Relaxed structures: Fm-3m KI(100) on F-43m ZnSe(100)

5 cells of KI(100) on 8 of ZnSe(100), with [031] along [001]; the film is strained by +1.8% and +1.8% in the plane and −0.1% along its normal. The learned potential PET-MAD placed the film on the substrate, for up to three pairs of terminations. DFT then relaxed up to 6 Å on each side of the interface, with the rest of the substrate held and the rest of the film rigid, and the same atoms of each slab alone.

The interface (30 I, 30 K, 56 Se and 56 Zn atoms), relaxed in r2SCAN+rVV10:
172
Lattice="7.9828 7.9828 0 -7.9828 7.9828 0 0 0 51.2" pbc="T T F"
Zn 1.99 2.002 6.63
Zn -2.001 5.994 6.63
Zn 5.981 5.994 6.63
Zn 1.99 9.985 6.63
Se 0.238 5.988 6.749
Se -3.754 9.979 6.749
Se 4.229 9.979 6.749
Se 0.238 13.97 6.749
Se -0.246 1.996 6.754
Se -4.238 5.988 6.754
Se 3.745 5.988 6.754
Se -0.246 9.979 6.754
Zn -0.005 3.993 8.217
Zn 3.988 3.991 8.216
Zn -3.996 7.985 8.217
Zn -0.004 7.982 8.216
Zn 3.987 7.985 8.217
Zn 7.979 7.982 8.216
Zn -0.005 11.976 8.217
Zn 3.988 11.974 8.216
Se -2 4.002 9.645
Se 1.991 3.98 9.645
Se -5.991 7.994 9.645
Se -2.001 7.972 9.645
Se 1.992 7.994 9.645
Se 5.982 7.972 9.645
Se -2 11.985 9.645
Se 1.991 11.963 9.645
Zn -1.996 1.996 11.057
Zn 1.996 1.996 11.057
Zn -5.987 5.987 11.057
Zn -1.996 5.987 11.057
Zn 1.996 5.987 11.057
Zn 5.987 5.987 11.057
Zn -1.996 9.979 11.057
Zn 1.996 9.979 11.057
Se 0 1.996 12.468
Se -3.991 5.987 12.468
Se 0 5.987 12.468
Se 3.991 5.987 12.468
Se -3.991 9.979 12.468
Se 0 9.979 12.468
Se 3.991 9.979 12.468
Se 0 13.97 12.468
Zn 0 0 13.879
Zn -3.991 3.991 13.879
Zn 0 3.991 13.879
Zn 3.991 3.991 13.879
Zn -3.991 7.983 13.879
Zn 0 7.983 13.879
Zn 3.991 7.983 13.879
Zn 0 11.974 13.879
Se -1.996 3.991 15.29
Se 1.996 3.991 15.29
Se -5.987 7.983 15.29
Se -1.996 7.983 15.29
Se 1.996 7.983 15.29
Se 5.987 7.983 15.29
Se -1.996 11.974 15.29
Se 1.996 11.974 15.29
Zn -1.996 1.996 16.702
Zn 1.996 1.996 16.702
Zn -5.987 5.987 16.702
Zn -1.996 5.987 16.702
Zn 1.996 5.987 16.702
Zn 5.987 5.987 16.702
Zn -1.996 9.979 16.702
Zn 1.996 9.979 16.702
Se 0 1.996 18.113
Se -3.991 5.987 18.113
Se 0 5.987 18.113
Se 3.991 5.987 18.113
Se -3.991 9.979 18.113
Se 0 9.979 18.113
Se 3.991 9.979 18.113
Se 0 13.97 18.113
Zn -3.991 3.99 19.524
Zn -0.032 3.993 19.498
Zn -7.972 7.98 19.53
Zn -3.942 7.981 19.518
Zn -0.008 7.985 19.535
Zn 3.964 7.978 19.523
Zn -3.981 11.976 19.518
Zn 0.034 11.979 19.509
Se -1.998 4.015 20.93
Se 1.966 3.994 20.861
Se 5.961 7.94 20.936
Se -5.944 7.973 20.892
Se -1.96 11.957 20.886
Se 2.004 12.001 20.943
Se -1.979 7.996 20.972
Se 1.987 7.979 20.991
Zn -1.936 2.002 22.299
Zn -5.942 9.997 22.265
Zn 1.888 5.891 22.367
Zn -5.971 6.031 22.366
Zn -2.007 6.001 22.392
Zn -1.925 10.026 22.378
Zn 1.957 10.035 22.381
Zn -1.966 13.87 22.363
Zn 3.964 8.006 23.521
Se 0.071 1.645 23.672
Se -3.972 10.332 23.701
Se 3.938 5.769 23.755
Se 4.039 10.245 23.805
Se 0.012 14.122 23.78
Se -3.989 5.925 23.875
Se -0.055 6.012 23.895
Se 0.018 9.808 23.882
Zn -0.28 3.778 24.436
Zn -4.092 8.165 24.438
Zn 0.492 11.991 24.543
K 2.426 4.479 26.743
K 0.308 15.57 26.745
I 1.843 12.144 26.894
K -2.524 5.932 26.976
I -0.943 3.005 27.076
K 3.751 9.023 27.052
K -1.262 10.391 27.124
I -4.439 8.745 27.17
I 5.499 5.786 27.313
I 0.658 7.495 27.367
I 2.18 4.22 30.496
I -2.712 5.836 30.523
I -7.462 7.493 30.486
K 2.045 12.259 30.528
K -1.011 2.713 30.602
K -4.284 9.019 30.649
I 3.777 9.136 30.555
I -1.101 10.596 30.602
K 5.33 5.868 30.652
K 0.576 7.414 30.674
I -1.067 2.665 34.073
K 2.126 4.262 34.073
K -2.664 5.858 34.073
I 5.319 5.858 34.073
K -7.454 7.455 34.073
I 0.529 7.455 34.073
I -4.261 9.051 34.073
K 3.722 9.051 34.073
K -1.067 10.648 34.073
I 2.126 12.244 34.073
K -1.067 2.665 37.575
I 2.126 4.262 37.575
I -2.664 5.858 37.575
K 5.319 5.858 37.575
I -7.454 7.455 37.575
K 0.529 7.455 37.575
K -4.261 9.051 37.575
I 3.722 9.051 37.575
I -1.067 10.648 37.575
K 2.126 12.244 37.575
I -1.071 2.666 41.066
K 2.138 4.271 41.082
K -2.652 5.867 41.082
I 5.315 5.859 41.066
K -7.441 7.464 41.082
I 0.525 7.456 41.066
I -4.264 9.052 41.066
K 3.735 9.06 41.082
K -1.055 10.657 41.082
I 2.122 12.245 41.066
K -1.064 2.667 44.543
K 5.322 5.86 44.543
K 0.532 7.457 44.543
K -4.258 9.053 44.543
K 2.129 12.246 44.543
I 2.128 4.263 44.583
I -2.662 5.859 44.583
I -7.451 7.456 44.583
I 3.725 9.052 44.583
I -1.065 10.649 44.583

The strained slab of Fm-3m KI(100) alone (30 I and 30 K atoms), relaxed in r2SCAN+rVV10:
60
Lattice="7.9828 7.9828 0 -7.9828 7.9828 0 0 0 30.72" pbc="T T F"
I -1.063 2.676 6.606
I 5.318 5.868 6.606
I 0.538 7.462 6.611
I -4.25 9.059 6.603
I 2.13 12.257 6.611
K 2.136 4.259 6.666
K -2.656 5.853 6.67
K -7.449 7.458 6.662
K 3.725 9.059 6.668
K -1.063 10.646 6.67
K -1.061 2.665 10.099
I 2.13 4.262 10.128
I -2.658 5.862 10.127
K 5.326 5.858 10.101
I -7.447 7.46 10.123
K 0.537 7.451 10.103
K -4.252 9.05 10.101
I 3.728 9.055 10.127
I -1.061 10.653 10.127
K 2.133 12.246 10.101
I -1.067 2.661 13.607
K 2.126 4.258 13.607
K -2.664 5.854 13.607
I 5.319 5.854 13.607
I 0.529 7.451 13.607
I -4.261 9.048 13.607
K 3.722 9.048 13.607
K -1.068 10.644 13.607
I 2.126 12.241 13.607
K 0.529 15.434 13.607
K -1.067 2.661 17.109
I 2.126 4.258 17.109
I -2.664 5.854 17.109
K 5.319 5.854 17.109
K 0.529 7.451 17.109
K -4.261 9.048 17.109
I 3.722 9.048 17.109
I -1.068 10.644 17.109
K 2.126 12.241 17.109
I 0.529 15.434 17.109
I -1.071 2.662 20.601
K 2.138 4.267 20.616
K -2.652 5.864 20.616
I 5.315 5.855 20.601
K -7.442 7.46 20.616
I 0.525 7.452 20.601
I -4.264 9.049 20.601
K 3.734 9.057 20.616
K -1.055 10.653 20.616
I 2.122 12.242 20.601
K -1.065 2.663 24.077
I 2.128 4.259 24.117
I -2.662 5.856 24.117
K 5.322 5.856 24.077
I -7.452 7.452 24.117
K 0.532 7.453 24.077
K -4.258 9.05 24.077
I 3.725 9.049 24.117
I -1.065 10.645 24.117
K 2.129 12.243 24.077

The interface (30 I, 30 K, 56 Se and 56 Zn atoms), relaxed in r2SCAN+rVV10:
172
Lattice="7.9828 7.9828 0 -7.9828 7.9828 0 0 0 56" pbc="T T F"
Se -0.01 1.993 7.558
Se -4.001 5.985 7.558
Se 3.981 5.985 7.558
Se -0.01 9.976 7.558
Zn -0.003 0.492 9.284
Zn 0 3.499 9.281
Zn -3.995 4.484 9.284
Zn 3.988 4.484 9.284
Zn -3.992 7.491 9.281
Zn 3.991 7.49 9.281
Zn -0.003 8.475 9.284
Zn -0.001 11.482 9.281
Se -1.997 3.993 10.601
Se 1.991 3.994 10.604
Se -5.989 7.984 10.601
Se -2.001 7.985 10.604
Se 1.994 7.984 10.601
Se 5.982 7.985 10.604
Se -1.997 11.976 10.601
Se 1.991 11.976 10.604
Zn -1.974 5.989 12.031
Zn 1.976 5.99 12.033
Zn -5.965 9.981 12.031
Zn -2.016 9.982 12.033
Zn 2.018 9.981 12.031
Zn 5.967 9.982 12.033
Zn -1.974 13.972 12.031
Zn 1.976 13.973 12.033
Se 0 1.996 13.438
Se -3.991 5.987 13.438
Se 0 5.987 13.438
Se 3.991 5.987 13.438
Se -3.991 9.979 13.438
Se 0 9.979 13.438
Se 3.991 9.979 13.438
Se 0 13.97 13.438
Zn 0 0 14.849
Zn -3.991 3.991 14.849
Zn 0 3.991 14.849
Zn 3.991 3.991 14.849
Zn -3.991 7.983 14.849
Zn 0 7.983 14.849
Zn 3.991 7.983 14.849
Zn 0 11.974 14.849
Se -1.996 3.991 16.26
Se 1.996 3.991 16.26
Se -5.987 7.983 16.26
Se -1.996 7.983 16.26
Se 1.996 7.983 16.26
Se 5.987 7.983 16.26
Se -1.996 11.974 16.26
Se 1.996 11.974 16.26
Zn -1.996 1.996 17.671
Zn 1.996 1.996 17.671
Zn -5.987 5.987 17.671
Zn -1.996 5.987 17.671
Zn 1.996 5.987 17.671
Zn 5.987 5.987 17.671
Zn -1.996 9.979 17.671
Zn 1.996 9.979 17.671
Se 0 1.996 19.082
Se -3.991 5.987 19.082
Se 0 5.987 19.082
Se 3.991 5.987 19.082
Se -3.991 9.979 19.082
Se 0 9.979 19.082
Se 3.991 9.979 19.082
Se 0 13.97 19.082
Zn 0 0 20.494
Zn -3.991 3.991 20.494
Zn 0 3.991 20.494
Zn 3.991 3.991 20.494
Zn -3.991 7.983 20.494
Zn 0 7.983 20.494
Zn 3.991 7.983 20.494
Zn 0 11.974 20.494
Se -1.999 3.982 21.915
Se 1.996 3.994 21.882
Se -5.982 7.964 21.913
Se -1.996 7.983 21.887
Se 1.994 8.007 21.916
Se 5.986 7.985 21.89
Se -1.994 11.993 21.913
Se 1.997 11.976 21.894
Zn 2.002 2.013 23.285
Zn -1.995 6.007 23.299
Zn 1.996 5.975 23.286
Zn 5.987 6.028 23.326
Zn 5.981 9.945 23.322
Zn -1.994 9.965 23.287
Zn 2.004 10.022 23.335
Zn 2.004 13.933 23.329
Se 0.02 1.974 24.705
Se 0.001 5.997 24.708
Se 3.972 6.001 24.72
Se -3.984 9.97 24.707
Se -0.02 10.009 24.739
Se -3.97 5.964 24.758
Se 3.994 9.985 24.77
Se 0.008 13.969 24.753
Zn -0.442 3.985 26.016
Zn -4.462 7.972 26.047
Zn 0.472 8.003 26.035
Zn -3.529 11.963 26.026
Zn -3.406 3.991 26.096
Zn -7.441 7.977 26.057
Zn 3.432 7.979 26.06
Zn -0.554 11.98 26.077
Se -1.879 3.86 27.803
Se 1.933 7.91 27.798
Se -5.943 8.148 27.785
Se -2.069 12.164 27.785
I -1.918 8.347 30.69
K -0.355 5.2 30.923
K 1.275 9.902 30.927
I 1.244 2.083 30.987
K -5.125 6.809 30.956
K 6.085 8.405 31.029
K -3.458 11.539 30.974
I 4.361 11.554 31.031
I -0.25 13.184 30.963
I 2.966 6.706 31.087
I -0.337 5.211 34.424
I -5.096 6.819 34.437
K -1.91 8.381 34.363
I 1.262 9.964 34.427
I -3.483 11.56 34.446
K -0.297 13.179 34.438
K 1.28 2.029 34.451
K -3.53 3.599 34.467
K 2.885 6.777 34.491
I 6.081 8.394 34.474
I 1.283 2.008 37.934
I -3.507 3.604 37.934
K -0.314 5.201 37.934
K -5.103 6.798 37.934
I 2.879 6.798 37.934
I -1.91 8.394 37.934
K 6.072 8.394 37.934
K 1.283 9.991 37.934
K -3.507 11.587 37.934
I -0.314 13.184 37.934
K 1.283 2.008 41.436
K -3.507 3.604 41.436
I -0.314 5.201 41.436
I -5.103 6.798 41.436
K 2.879 6.798 41.436
K -1.91 8.394 41.436
I 6.072 8.394 41.436
I 1.283 9.991 41.436
I -3.507 11.587 41.436
K -0.314 13.184 41.436
I 1.279 2.009 44.928
I -3.511 3.605 44.928
K -0.301 5.21 44.944
K -5.091 6.806 44.944
I 2.875 6.798 44.928
I -1.914 8.395 44.928
K 6.085 8.403 44.944
K 1.295 10 44.944
K -3.495 11.596 44.944
I -0.318 13.185 44.928
K 1.286 2.01 48.404
K -3.504 3.606 48.404
I -0.311 5.202 48.444
I -5.101 6.799 48.444
K 2.882 6.799 48.404
K -1.907 8.396 48.404
I 6.075 8.395 48.444
I 1.285 9.992 48.444
I -3.505 11.588 48.444
K -0.311 13.186 48.404
